Relaxed point defects in Nb10C7 (C2/m)

Each is one defect in a periodic cell, named by the atoms that it adds and removes. Nearby atoms may have rearranged, and its site needn't be the most stable one. Unless it was free, the lattice is the bulk crystal's, which may come from another functional.

One interstitial S atom (C28Nb40S), relaxed in r2SCAN with the lattice free:
69
Lattice="-4.6058 7.8552 5.1938 4.6058 7.8552 -5.1937 -1.7702 0 -10.3571" pbc="T T T"
C 1.924 6.267 -12.958
C 1.924 9.437 -12.958
Nb 0.074 6.249 -11.607
Nb 2.726 7.852 -11.597
Nb 0.074 9.455 -11.607
C -1.75 6.264 -10.362
C 0.995 7.852 -10.363
C -1.75 9.44 -10.362
Nb 1.84 6.084 -9.244
Nb 1.84 9.62 -9.244
Nb -0.832 1.6 -9.116
Nb -0.741 7.852 -9.144
Nb -0.832 14.104 -9.116
Nb -0.927 4.775 -8.969
Nb -0.927 10.929 -8.969
C 0.064 3.125 -7.786
C -2.682 4.706 -7.765
C 0.061 6.253 -7.771
S 2.809 7.852 -7.78
C 0.061 9.451 -7.771
C -2.682 10.997 -7.765
C 0.064 12.579 -7.786
Nb -1.697 3.066 -6.582
Nb -4.438 4.775 -6.561
Nb 1.036 4.761 -6.567
Nb -4.438 10.929 -6.561
Nb 1.036 10.942 -6.567
Nb -1.697 12.637 -6.582
Nb -1.793 6.237 -6.416
Nb -4.624 7.852 -6.385
Nb 0.779 7.852 -6.362
Nb -1.793 9.466 -6.416
C -0.861 1.583 -5.182
C -3.615 6.264 -5.168
C 1.872 6.265 -5.183
C -6.359 7.852 -5.166
C -3.615 9.44 -5.168
C 1.872 9.438 -5.183
C -0.861 14.12 -5.182
C -0.921 7.852 -5.139
Nb 2.891 7.852 -3.963
Nb 0.046 6.244 -3.933
Nb -2.62 7.852 -3.946
Nb 0.046 9.46 -3.933
Nb -0.024 3.087 -3.799
Nb -2.772 4.788 -3.767
Nb -2.772 10.916 -3.767
Nb -0.024 12.617 -3.799
C -1.797 3.149 -2.586
C 0.948 4.723 -2.58
C -1.797 6.277 -2.586
C -1.797 9.427 -2.586
C 0.948 10.98 -2.58
C -1.797 12.555 -2.586
Nb -0.822 4.788 -1.405
Nb -0.822 10.916 -1.405
Nb -3.641 6.244 -1.239
Nb -0.974 7.852 -1.226
Nb -3.641 9.46 -1.239
Nb -0.828 1.765 -1.122
Nb -0.828 13.939 -1.122
C -2.674 7.852 -0.033
Nb -1.801 6.237 1.243
Nb -4.374 7.852 1.19
Nb -1.801 9.466 1.243
Nb -1.897 3.066 1.41
Nb -1.897 12.637 1.41
C -3.655 6.253 2.599
C -3.655 9.451 2.599
